Relaxed structures from a DFT study of a Si dangling bond (backed by three Si) near the interface of SiO2 on Si0.75Ge0.25(001) strained to Si

They can include metastable forms and reference structures, such as a clean host or a free molecule. Learned potentials proposed many of the starting structures, and made any amorphous part.

A reaction's end (Ge20H7O69Si113, charge +1), relaxed in r2SCAN:
209
Lattice="10.8886 0 0 0 10.8886 0 0.5327 0.1803 30.2467" pbc="T T T"
O 2.842 8.198 0.139
O 8.347 2.718 0.224
Si 4.419 4.135 0.616
Si 1.682 7.102 0.58
Si 3.939 9.337 0.609
Si 1.291 1.263 0.682
Si 7.264 1.577 0.737
Si 9.488 3.755 0.803
Si 9.233 9.178 0.769
Si 7.554 7.456 1.052
Si 2.828 5.42 1.833
Si 2.837 0.045 1.96
Si 5.692 2.775 2.026
Si 8.363 5.464 1.994
Si 0.144 8.209 1.97
Si 5.548 8.227 1.978
Si 8.307 10.885 2.098
Si 0.081 2.604 2.163
Si 4.226 1.414 3.308
Si 1.516 4.08 3.306
Si 4.2 6.762 3.275
Si 6.992 4.132 3.407
Si 9.715 6.837 3.375
Si 1.496 9.567 3.351
Si 6.883 9.57 3.416
Si 9.64 1.295 3.52
Si 2.888 2.768 4.702
Si 2.882 8.178 4.662
Si 8.311 8.201 4.725
Ge 5.509 0.035 4.786
Si 8.327 2.758 4.784
Ge 0.149 5.409 4.756
Ge 5.546 5.45 4.752
Ge 0.143 10.831 4.843
Ge 1.537 1.406 6.15
Ge 1.541 6.841 6.129
Ge 6.957 6.845 6.15
Si 4.168 9.505 6.143
Ge 6.943 1.411 6.176
Si 4.199 4.079 6.157
Si 9.67 4.067 6.182
Si 9.63 9.49 6.197
Si 5.559 2.76 7.55
Si 2.876 5.449 7.539
Si 8.316 5.437 7.526
Si 5.556 8.201 7.531
Si 11.016 8.16 7.537
Si 2.858 10.882 7.532
Si 8.304 10.891 7.55
Si 0.14 2.733 7.557
Si 4.197 1.386 8.874
Si 9.649 1.379 8.917
Si 1.523 4.076 8.897
Si 6.959 4.089 8.901
Si 4.213 6.836 8.908
Si 9.663 6.797 8.886
Si 1.49 9.522 8.889
Si 6.927 9.541 8.899
Si 8.305 8.168 10.222
Si 2.892 2.745 10.272
Si 8.31 2.753 10.294
Ge 5.58 5.444 10.29
Ge 11.014 5.409 10.276
Si 2.861 8.206 10.276
Ge 5.535 10.916 10.274
Ge 11.006 10.867 10.297
Si 9.605 9.479 11.647
Ge 1.543 1.378 11.682
Ge 6.901 1.423 11.705
Si 4.227 4.074 11.696
Si 9.665 4.069 11.708
Ge 1.524 6.799 11.676
Ge 6.985 6.837 11.698
Si 4.175 9.572 11.685
Si 10.945 8.11 13.009
Si 5.565 8.242 13
Si 8.232 10.829 12.987
Si 11.048 2.724 13.052
Si 2.92 5.438 13.071
Si 8.343 5.437 13.099
Si 2.868 10.91 13.137
Si 5.545 2.789 13.164
Si 9.613 1.294 14.252
Si 1.428 9.436 14.316
Si 1.563 4.064 14.411
Si 4.277 6.892 14.375
Si 6.888 9.534 14.431
Si 6.984 4.142 14.507
Si 9.656 6.807 14.501
Si 4.193 1.426 14.562
Si 10.905 10.758 15.587
Si 8.383 2.658 15.703
Si 2.814 8.166 15.702
Ge 11.098 5.418 15.82
Ge 5.778 5.747 15.845
Si 8.282 8.227 15.805
Si 3.033 2.979 15.949
Ge 5.587 10.924 15.906
O 1.082 0.903 16.285
Si 10.084 3.624 16.985
Si 4.215 4.609 17.086
Si 1.822 6.583 17.125
Si 3.963 9.622 17.095
Si 9.428 9.765 17.1
Si 7.306 1.169 17.155
Si 0.817 2.01 17.442
O 2.325 2.629 17.447
Ge 6.947 7.189 17.499
O 3.035 5.614 17.65
O 8.376 10.912 17.651
H 3.031 10.549 17.795
H 9.652 3.993 18.344
O 5.025 3.988 18.352
O 1.114 7.227 18.441
O 10.001 8.977 18.422
O 6.81 2.019 18.456
Si 5.35 8.578 18.61
O 11.205 1.201 18.752
Si 6.328 3.418 19.112
O 7.556 4.486 19.149
O 9.6 6.427 19.19
Si 10.64 7.683 19.173
Si 8.019 6.038 19.377
O 5.946 9.872 19.453
O 4.77 7.545 19.757
Si 10.921 1.249 20.34
O 5.853 3.131 20.614
O 9.331 1.196 20.707
O 11.047 8.149 20.668
O 0.67 2.627 20.862
Si 5.641 10.432 20.949
O 4.645 0.811 21.005
O 7.75 6.347 20.964
O 0.701 10.796 20.974
O 3.258 2.998 21.226
Si 4.569 7.691 21.363
Si 4.712 2.365 21.457
O 1.587 4.993 21.604
Si 10.931 9.457 21.612
O 7.035 10.924 21.578
O 3.04 7.295 21.711
Si 8.595 0.275 21.831
Si 1.776 3.372 21.763
O 4.936 9.22 21.774
O 9.349 9.731 21.861
O 5.522 6.694 22.198
Si 7.018 6.127 22.397
Si 2.328 6.094 22.525
O 6.993 4.569 22.861
O 5.2 2.548 22.996
O 0.775 9.183 23.019
O 8.748 0.989 23.269
O 1.503 2.851 23.268
O 3.474 5.265 23.32
O 1.343 6.704 23.648
O 7.709 6.979 23.596
Si 6.203 3.519 23.819
H 1.976 3.251 24.004
Si 0.667 8.068 24.176
O 10.027 7.742 24.506
Si 8.092 1.23 24.713
O 7.202 2.58 24.677
O 5.342 4.388 24.887
Si 3.919 5.139 24.853
Si 8.582 7.225 24.928
O 7.195 10.817 25.138
O 2.747 4.223 25.517
O 4.035 6.589 25.549
O 1.368 8.613 25.513
O 9.314 1.458 25.753
O 8.71 5.818 25.751
O 7.955 8.368 25.907
O 5.438 8.848 25.932
Si 6.887 9.568 26.126
H 2.815 10.619 26.083
O 0.752 2.715 26.397
Si 4.541 7.68 26.629
Si 2.144 9.446 26.653
Si 2.039 3.593 26.82
Si 10.15 2.253 26.869
O 9.348 3.625 27.238
Si 8.976 5.205 27.219
O 3.258 8.423 27.287
O 3.128 2.652 27.554
O 5.336 4.155 27.637
O 6.936 10.182 27.641
O 5.413 6.854 27.741
O 1.645 4.821 27.79
O 1.088 9.958 27.78
O 10.182 6.056 27.929
O 5.371 1.458 27.968
O 10.346 1.201 28.102
O 7.629 5.432 28.102
Si 4.577 2.84 28.231
Si 6.025 5.464 28.309
Si 6.171 0.249 28.698
Si 0.598 5.559 28.763
Si 11.015 10.774 28.783
H 7.929 7.187 29.331
H 7.57 7.871 29.417
O 9.902 9.745 29.408
O 1.387 6.764 29.499
O 5.136 10.201 29.529
O 7.245 0.947 29.679
O 4.417 3.157 29.817
O 10.947 4.475 29.83
H 2.348 2.363 29.917
O 5.774 5.406 29.921
O 0.929 0.329 30.117

A reaction's end (Ge20H7O69Si113, charge +1), relaxed in HSE06:
209
Lattice="10.8886 0 0 0 10.8886 0 0.5327 0.1803 30.2467" pbc="T T T"
O 2.848 8.185 0.175
O 8.332 2.723 0.267
Si 1.685 7.107 0.635
Si 1.312 1.261 0.713
Si 4.402 4.129 0.661
Si 3.959 9.311 0.66
Si 7.266 1.566 0.776
Si 9.196 9.128 0.785
Si 9.462 3.769 0.865
Si 7.514 7.398 0.87
Si 2.828 5.422 1.881
Si 2.838 0.024 1.992
Si 8.356 5.504 2.021
Si 0.127 8.203 2.002
Si 5.593 8.202 1.98
Si 5.69 2.766 2.054
Si 8.308 10.86 2.116
Si 0.081 2.597 2.178
Si 4.223 1.403 3.334
Si 1.518 4.064 3.335
Si 4.223 6.771 3.291
Si 7.001 4.14 3.417
Si 9.727 6.811 3.408
Si 1.492 9.551 3.376
Si 6.876 9.553 3.428
Si 9.637 1.283 3.53
Si 2.891 2.757 4.724
Si 2.888 8.169 4.678
Si 8.314 8.188 4.729
Si 8.326 2.753 4.789
Ge 0.161 5.404 4.781
Ge 5.548 5.441 4.769
Ge 5.52 10.913 4.799
Ge 0.138 10.822 4.859
Ge 1.554 6.83 6.149
Ge 1.534 1.397 6.166
Ge 6.946 1.407 6.187
Si 4.201 4.072 6.173
Si 9.672 4.056 6.191
Ge 6.96 6.84 6.161
Si 4.169 9.5 6.154
Si 9.624 9.477 6.207
Si 8.317 5.426 7.532
Si 5.555 8.194 7.539
Si 11.015 8.151 7.542
Si 2.857 10.87 7.543
Si 0.135 2.724 7.568
Si 5.56 2.753 7.559
Si 2.883 5.441 7.556
Si 8.304 10.882 7.557
Si 4.196 1.379 8.877
Si 9.646 1.369 8.924
Si 1.522 4.066 8.902
Si 6.959 4.08 8.905
Si 4.215 6.83 8.917
Si 9.661 6.789 8.888
Si 1.488 9.511 8.893
Si 6.926 9.533 8.903
Si 8.303 8.159 10.222
Si 2.89 2.735 10.272
Si 8.306 2.743 10.296
Ge 5.581 5.436 10.294
Ge 11.011 5.402 10.277
Si 2.857 8.197 10.279
Ge 5.533 10.908 10.275
Ge 11.003 10.856 10.298
Si 9.601 9.469 11.645
Ge 1.54 1.368 11.681
Ge 6.897 1.415 11.709
Si 4.223 4.065 11.693
Si 9.659 4.061 11.704
Ge 1.52 6.791 11.68
Ge 6.982 6.83 11.699
Si 4.167 9.566 11.683
Si 11.04 2.715 13.043
Si 10.938 8.104 13.008
Si 5.554 8.233 12.993
Si 8.229 10.816 12.985
Si 2.917 5.426 13.067
Si 8.337 5.427 13.094
Si 2.862 10.9 13.135
Si 5.535 2.781 13.161
Si 9.611 1.285 14.243
Si 1.421 9.431 14.315
Si 1.554 4.052 14.399
Si 4.266 6.885 14.367
Si 6.877 9.523 14.42
Si 6.976 4.133 14.496
Si 9.645 6.798 14.491
Si 4.181 1.418 14.557
Si 10.893 10.749 15.581
Si 8.373 2.646 15.684
Si 2.804 8.154 15.697
Ge 11.09 5.408 15.8
Ge 5.766 5.738 15.833
Si 8.261 8.211 15.792
Si 3.012 2.967 15.938
Ge 5.579 10.914 15.893
O 1.061 0.874 16.314
Si 10.07 3.615 16.961
Si 7.297 1.162 17.138
Si 4.196 4.599 17.068
Si 1.809 6.57 17.114
Si 3.958 9.611 17.085
Si 9.405 9.75 17.076
Si 0.801 2.006 17.441
O 2.306 2.622 17.434
Ge 6.932 7.175 17.492
O 3.021 5.603 17.637
O 8.365 10.903 17.63
H 3.03 10.535 17.791
O 5.015 3.977 18.329
H 9.626 3.997 18.312
O 6.8 2.016 18.436
O 1.09 7.207 18.428
O 9.983 8.955 18.39
Si 5.34 8.572 18.603
O 11.195 1.231 18.774
Si 6.308 3.407 19.094
O 7.535 4.473 19.153
O 9.579 6.419 19.196
Si 10.619 7.672 19.152
Si 8.001 6.023 19.373
O 5.93 9.862 19.454
O 4.764 7.545 19.757
Si 10.897 1.254 20.353
O 5.814 3.12 20.592
O 11.022 8.156 20.644
O 9.307 1.199 20.715
O 0.637 2.62 20.906
Si 5.618 10.429 20.939
O 4.618 0.802 20.993
O 7.735 6.323 20.966
O 0.666 10.795 20.984
O 3.228 2.978 21.252
Si 4.688 2.352 21.445
Si 4.56 7.696 21.356
O 1.573 4.985 21.616
Si 10.889 9.451 21.595
O 7.006 10.928 21.575
O 3.036 7.285 21.702
Si 8.565 0.27 21.822
Si 1.751 3.365 21.787
O 4.913 9.224 21.772
O 9.308 9.723 21.838
O 5.521 6.718 22.205
Si 7.003 6.124 22.393
Si 2.323 6.093 22.517
O 6.95 4.576 22.88
O 5.193 2.527 22.979
O 0.701 9.165 23.016
O 8.726 0.967 23.269
O 1.479 2.866 23.299
O 3.468 5.266 23.313
O 1.351 6.71 23.644
O 7.716 6.961 23.596
Si 6.172 3.502 23.815
H 1.936 3.29 24.028
Si 0.654 8.058 24.176
O 10.04 7.665 24.562
Si 8.087 1.236 24.71
O 7.19 2.579 24.666
Si 3.899 5.139 24.844
O 5.289 4.334 24.897
Si 8.561 7.23 24.931
O 7.201 10.833 25.172
O 2.693 4.288 25.531
O 4.068 6.59 25.526
O 1.364 8.634 25.492
O 9.324 1.494 25.727
O 8.62 5.824 25.798
O 7.952 8.383 25.895
O 5.447 8.853 25.947
H 2.824 10.617 26.086
Si 6.89 9.584 26.152
O 0.748 2.747 26.451
Si 4.536 7.687 26.607
Si 2.136 9.449 26.646
Si 2.053 3.614 26.844
Si 10.152 2.235 26.878
O 9.309 3.614 27.243
Si 9.066 5.193 27.189
O 3.247 8.406 27.261
O 3.199 2.694 27.505
O 5.486 4.111 27.653
O 5.412 6.83 27.714
O 6.933 10.177 27.664
O 1.082 9.957 27.766
O 1.677 4.8 27.867
O 10.238 6.039 27.901
O 5.379 1.433 28.002
O 10.331 1.174 28.086
Si 4.624 2.828 28.239
O 7.697 5.529 28.237
Si 5.951 5.472 28.356
Si 6.179 0.226 28.747
Si 0.624 5.547 28.823
Si 11.026 10.766 28.797
H 7.968 6.202 28.933
O 9.937 9.743 29.437
O 1.394 6.754 29.546
H 7.78 7.398 29.641
O 5.142 10.191 29.571
O 7.249 0.949 29.705
O 4.417 3.205 29.795
O 10.88 4.493 29.847
O 5.753 5.419 29.945
H 2.415 2.375 29.986
O 0.975 0.366 30.078

A reaction's end (Ge20H7O69Si113, charge +1), relaxed in HSE06:
209
Lattice="10.8886 0 0 0 10.8886 0 0.5327 0.1803 30.2467" pbc="T T T"
O 2.842 8.191 0.162
O 8.337 2.72 0.252
Si 4.419 4.141 0.625
Si 1.685 7.095 0.598
Si 3.935 9.332 0.627
Si 1.289 1.253 0.696
Si 7.257 1.576 0.753
Si 9.482 3.753 0.825
Si 9.243 9.186 0.787
Si 7.561 7.462 1.085
Si 2.834 5.422 1.851
Si 2.828 0.033 1.977
Si 5.684 2.773 2.035
Si 8.368 5.461 2.022
Si 0.144 8.201 1.985
Si 5.543 8.226 1.993
Si 8.303 10.886 2.11
Si 0.081 2.599 2.172
Si 4.221 1.409 3.314
Si 1.521 4.074 3.313
Si 4.201 6.762 3.289
Si 6.987 4.127 3.417
Si 9.722 6.829 3.392
Si 1.494 9.556 3.366
Si 6.883 9.566 3.423
Si 9.638 1.294 3.53
Si 2.888 2.763 4.708
Si 2.883 8.173 4.673
Si 8.312 8.196 4.727
Ge 5.508 0.032 4.791
Si 8.325 2.756 4.789
Ge 0.156 5.403 4.765
Ge 5.544 5.446 4.763
Ge 0.139 10.826 4.85
Ge 1.543 6.835 6.139
Si 4.166 9.502 6.148
Ge 1.534 1.404 6.155
Ge 6.941 1.409 6.18
Si 4.195 4.074 6.163
Si 9.669 4.063 6.185
Ge 6.956 6.843 6.155
Si 9.625 9.485 6.201
Si 2.877 5.445 7.545
Si 8.316 5.433 7.526
Si 5.553 8.2 7.533
Si 11.012 8.156 7.537
Si 2.856 10.877 7.534
Si 0.135 2.73 7.559
Si 5.556 2.758 7.551
Si 8.301 10.887 7.551
Si 4.194 1.384 8.871
Si 9.645 1.376 8.915
Si 1.52 4.072 8.895
Si 6.957 4.085 8.897
Si 4.21 6.834 8.908
Si 9.659 6.795 8.883
Si 1.487 9.518 8.885
Si 6.924 9.538 8.897
Si 8.302 8.165 10.216
Si 2.889 2.741 10.265
Si 8.305 2.749 10.288
Ge 5.579 5.441 10.285
Ge 11.011 5.408 10.271
Si 2.856 8.204 10.271
Ge 5.532 10.914 10.27
Ge 11.002 10.863 10.29
Si 9.601 9.476 11.638
Ge 1.54 1.374 11.673
Ge 6.896 1.422 11.703
Si 4.223 4.071 11.686
Si 9.658 4.067 11.697
Ge 1.52 6.798 11.674
Ge 6.981 6.836 11.692
Si 4.167 9.571 11.677
Si 11.041 2.722 13.035
Si 10.939 8.112 13.002
Si 5.555 8.24 12.987
Si 8.229 10.822 12.978
Si 2.918 5.434 13.06
Si 8.337 5.434 13.087
Si 2.862 10.906 13.128
Si 5.536 2.788 13.155
Si 9.612 1.292 14.234
Si 1.423 9.438 14.31
Si 1.556 4.059 14.391
Si 4.269 6.891 14.361
Si 6.878 9.53 14.415
Si 6.976 4.141 14.49
Si 9.644 6.807 14.484
Si 4.182 1.424 14.551
Si 10.895 10.757 15.575
Si 8.375 2.654 15.674
Si 2.809 8.162 15.689
Ge 11.092 5.417 15.789
Ge 5.772 5.748 15.83
Si 8.261 8.218 15.788
Si 3.016 2.975 15.931
Ge 5.58 10.92 15.889
O 1.06 0.887 16.303
Si 10.072 3.626 16.949
Si 7.301 1.17 17.129
Si 4.202 4.605 17.063
Si 1.813 6.577 17.104
Si 3.96 9.616 17.083
Si 9.408 9.758 17.069
Si 0.8 2.017 17.433
O 2.306 2.631 17.424
Ge 6.935 7.184 17.495
O 3.024 5.609 17.625
O 8.367 10.911 17.619
H 3.027 10.544 17.776
O 5.022 3.986 18.322
H 9.625 4.011 18.298
O 6.807 2.029 18.423
O 1.094 7.217 18.413
O 9.988 8.963 18.38
Si 5.339 8.579 18.609
O 11.186 1.248 18.763
Si 6.317 3.417 19.09
O 7.543 4.485 19.143
Si 10.629 7.684 19.147
O 9.588 6.431 19.187
Si 8.012 6.033 19.376
O 5.929 9.872 19.449
O 4.764 7.552 19.76
Si 10.909 1.271 20.349
O 5.83 3.123 20.585
O 11.043 8.171 20.63
O 9.323 1.214 20.724
O 0.656 2.639 20.889
Si 5.632 10.433 20.943
O 4.635 0.809 21
O 7.748 6.333 20.963
O 0.688 10.811 20.961
O 3.245 2.993 21.232
Si 4.701 2.363 21.444
Si 4.571 7.697 21.365
O 1.587 4.995 21.628
Si 10.92 9.467 21.584
O 7.028 10.924 21.563
O 3.049 7.29 21.715
Si 8.584 0.274 21.827
Si 1.771 3.375 21.781
O 4.93 9.226 21.773
O 9.339 9.733 21.83
O 5.537 6.715 22.201
Si 7.023 6.13 22.399
Si 2.329 6.103 22.538
O 6.974 4.576 22.866
O 5.2 2.547 22.975
O 0.755 9.187 22.992
O 8.734 0.958 23.277
O 1.509 2.851 23.284
O 3.47 5.279 23.338
O 1.344 6.727 23.648
O 7.732 6.968 23.595
Si 6.191 3.513 23.811
H 1.967 3.261 24.021
Si 0.664 8.093 24.166
O 10.033 7.761 24.522
Si 8.083 1.227 24.715
O 7.195 2.574 24.658
O 5.322 4.358 24.889
Si 3.914 5.132 24.867
Si 8.59 7.235 24.933
O 7.184 10.826 25.164
O 2.732 4.232 25.531
O 1.376 8.663 25.484
O 4.053 6.575 25.566
O 9.306 1.475 25.746
O 8.724 5.838 25.767
O 7.947 8.379 25.899
O 5.435 8.844 25.956
Si 6.879 9.572 26.141
H 2.831 10.637 26.118
O 0.75 2.711 26.411
Si 4.537 7.674 26.643
Si 2.144 9.457 26.652
Si 2.033 3.593 26.832
Si 10.144 2.254 26.869
O 9.349 3.631 27.238
Si 8.979 5.211 27.228
O 3.243 8.414 27.277
O 3.13 2.661 27.561
O 5.346 4.15 27.651
O 6.922 10.183 27.657
O 1.63 4.809 27.809
O 5.401 6.849 27.76
O 1.079 9.954 27.778
O 5.361 1.459 27.999
O 10.181 6.051 27.953
O 10.333 1.188 28.09
O 7.627 5.44 28.103
Si 4.575 2.845 28.246
Si 6.025 5.463 28.319
Si 6.164 0.249 28.719
Si 0.594 5.551 28.785
Si 11.011 10.772 28.781
O 9.911 9.742 29.426
O 1.392 6.745 29.523
H 7.942 7.068 29.477
H 7.656 7.798 29.495
O 5.137 10.203 29.556
O 7.239 0.946 29.697
O 4.403 3.177 29.824
H 2.38 2.349 29.949
O 10.936 4.478 29.855
O 5.784 5.402 29.931
O 0.926 0.341 30.107
